Relaxed structures from a DFT study of the aqueous cleavage of the Si-O bond of Si(OSiH3)2(CH3)-OSiH3 (a cluster model of a low-k organosilicate) by H2F3⁻; 3 further explicit waters

They can include metastable forms and fragments. Learned potentials proposed many of the starting structures.

The reactants' complex (1 C, 3 F, 20 H, 6 O and 4 Si atoms, charge -1, singlet), relaxed in B3LYP-D4 in a continuum of water:
34
pbc="F F F"
C -0.962 -1.728 -0.277
Si 0.676 -0.91 -0.261
O 1.146 -0.566 1.285
Si 2.508 -0.831 2.204
O 1.841 -1.854 -0.899
Si 3.042 -2.081 -2.002
O 0.628 0.512 -1.078
Si 1.421 1.97 -1.124
F -1.278 2.781 0.79
F -2.957 -0.314 2.702
F -4.296 -0.199 0.851
O -3.261 1.69 -0.801
O -1.726 0.664 -2.857
O -0.818 1.101 2.429
H -0.924 -2.662 0.305
H -1.265 -1.97 -1.307
H -1.726 -1.072 0.166
H 3.695 -0.295 1.498
H 2.304 -0.121 3.484
H 2.677 -2.283 2.439
H 4.351 -1.995 -1.313
H 2.88 -3.424 -2.605
H 2.962 -1.04 -3.054
H 1.759 2.406 0.249
H 0.536 2.946 -1.791
H 2.67 1.807 -1.906
H -1.633 0.532 2.544
H -3.652 -0.262 1.744
H -3.65 0.996 -0.223
H -2.577 2.117 -0.245
H -2.313 1.006 -2.14
H -0.876 0.53 -2.402
H -0.115 0.504 2.096
H -1.067 2.046 1.498

The products' complex (1 C, 3 F, 20 H, 6 O and 4 Si atoms, charge -1, singlet), relaxed in B3LYP-D4 in a continuum of water:
34
pbc="F F F"
C 2.207 -0.592 0.264
Si 1.584 1.088 0.627
O 0.623 1.652 -0.566
Si -0.601 2.72 -0.911
O 0.849 1.225 2.064
Si 0.535 2.059 3.452
O -1.321 -0.843 0.552
Si -2.336 -0.062 1.584
F -0.297 -3.469 -2.208
F 1.593 -2.428 -2.993
F 2.847 2.111 0.681
O -0.356 -3.491 0.521
O 0.664 0.137 -3.081
O -1.632 -1.103 -2.057
H 1.371 -1.302 0.187
H 2.885 -0.93 1.063
H 2.759 -0.596 -0.689
H -0.184 3.517 -2.087
H -0.832 3.605 0.252
H -1.827 1.957 -1.229
H 1.813 2.486 4.071
H -0.195 1.157 4.368
H -0.291 3.249 3.145
H -2.031 -0.557 2.946
H -3.758 -0.343 1.255
H -2.141 1.41 1.555
H 0.713 -2.938 -2.624
H -1.28 -2.019 -2.135
H -0.306 -3.556 -0.458
H -0.679 -2.577 0.667
H 1.111 -0.737 -3.051
H 0.919 0.585 -2.256
H -0.924 -0.559 -2.471
H -1.48 -0.856 -0.439

An intermediate (1 C, 3 F, 20 H, 6 O and 4 Si atoms, charge -1, singlet), relaxed in B3LYP-D4 in a continuum of water:
34
pbc="F F F"
C 1.455 -0.871 0.101
Si 0.418 0.486 0.853
O -0.393 1.564 -0.171
Si -0.1 3.168 -0.455
O 0.271 0.724 2.511
Si 1.083 1.586 3.647
O -1.064 -0.562 0.962
Si -2.038 -0.687 2.287
F -0.542 -3.702 -1.732
F 1.2 -3.173 -3.136
F 1.802 1.605 0.875
O -1.148 0.29 -2.572
O 1.293 -0.494 -3.503
O -1.873 -1.692 -1.138
H 0.857 -1.578 -0.488
H 1.927 -1.443 0.92
H 2.264 -0.472 -0.529
H 1.108 3.38 -1.288
H 0.017 3.934 0.807
H -1.276 3.668 -1.21
H 0.416 1.31 4.945
H 1.023 3.045 3.391
H 2.503 1.166 3.752
H -1.394 -1.381 3.429
H -3.193 -1.523 1.858
H -2.578 0.618 2.743
H 0.393 -3.427 -2.48
H -1.318 -2.526 -1.362
H -0.264 0.036 -2.946
H -0.93 0.814 -1.77
H 1.304 -1.469 -3.364
H 1.943 -0.149 -2.872
H -1.636 -0.963 -1.826
H -1.53 -1.284 -0.24
